Relaxed structures: AlSb/Al0.3125Ga0.6875Sb on InAs(001)

Each layer is strained to the substrate's lattice, and an alloy is one quasirandom cell.

A superlattice of the two layers (Al33Ga15Sb48), relaxed in r2SCAN:
96
Lattice="8.6069 0 0 0 8.6069 0 0 0 37.219" pbc="T T T"
Al 0.003 4.305 0.792
Al 4.301 4.305 0.793
Al 0.003 8.606 0.788
Al 4.301 8.606 0.792
Sb 6.456 0 2.346
Sb 6.456 4.304 2.348
Sb 2.151 4.307 2.353
Sb 2.151 8.604 2.351
Al 2.151 2.152 3.907
Al 6.456 2.152 3.906
Al 2.151 6.456 3.91
Al 6.456 6.456 3.907
Sb 0 2.152 5.465
Sb 4.304 2.152 5.464
Sb -0.001 6.456 5.466
Sb 4.304 6.456 5.466
Al 0 0.001 7.024
Al 4.304 0.001 7.024
Al 0 4.304 7.024
Al 4.304 4.304 7.023
Sb 2.152 0.001 8.582
Sb 6.455 0.001 8.583
Sb 2.152 4.304 8.582
Sb 6.455 4.304 8.583
Al 2.152 2.152 10.141
Al 6.455 2.152 10.141
Al 2.152 6.456 10.141
Al 6.455 6.456 10.141
Sb 0 2.152 11.7
Sb 4.304 2.152 11.7
Sb 0 6.456 11.701
Sb 4.303 6.456 11.7
Al 0 0.001 13.261
Al 4.304 0.001 13.259
Al 0 4.304 13.259
Al 4.304 4.304 13.258
Sb 2.154 0.002 14.819
Sb 6.453 0.001 14.82
Sb 2.152 4.303 14.816
Sb 6.455 4.303 14.817
Al 2.154 2.154 16.378
Al 6.453 2.155 16.379
Al 2.154 6.453 16.373
Al 6.453 6.453 16.377
Sb 0 2.151 17.934
Sb 4.303 2.157 17.941
Sb 4.301 6.45 17.936
Sb 0.003 6.456 17.928
Al 0.001 4.307 19.485
Ga 4.301 4.307 19.488
Al 0.002 8.604 19.49
Al 4.302 8.604 19.493
Sb 2.152 0.001 21.05
Sb 2.158 4.303 21.04
Sb 6.448 4.309 21.031
Sb 6.456 8.599 21.041
Ga 2.156 2.155 22.587
Al 6.453 2.153 22.582
Ga 2.156 6.452 22.583
Ga 6.452 6.451 22.58
Sb 0.007 2.154 24.126
Sb 4.297 2.152 24.13
Sb 4.306 6.455 24.119
Sb 8.605 6.453 24.114
Ga 0.001 4.308 25.657
Ga 4.303 4.307 25.658
Ga 0.001 8.603 25.657
Ga 4.303 8.603 25.658
Sb 6.453 -0.001 27.195
Sb 2.152 4.311 27.188
Sb 6.455 4.303 27.192
Sb 2.154 8.598 27.191
Al 2.152 2.154 28.733
Ga 6.45 2.154 28.729
Ga 2.155 6.451 28.725
Ga 6.452 6.452 28.728
Sb 4.31 2.157 30.282
Sb 8.597 2.151 30.273
Sb 4.301 6.448 30.269
Sb 0.003 6.456 30.259
Ga 4.304 4.308 31.821
Al 8.605 4.309 31.816
Al 4.305 8.602 31.826
Al 8.606 8.601 31.822
Sb 2.152 0 33.377
Sb 2.158 4.304 33.367
Sb 6.448 4.312 33.364
Sb 6.456 8.595 33.375
Ga 2.156 2.155 34.912
Al 6.453 2.153 34.91
Ga 6.452 6.45 34.915
Ga 2.156 6.452 34.912
Sb 0.001 6.452 36.45
Sb 0.007 2.155 36.455
Sb 4.298 2.152 36.461
Sb 4.303 6.455 36.455
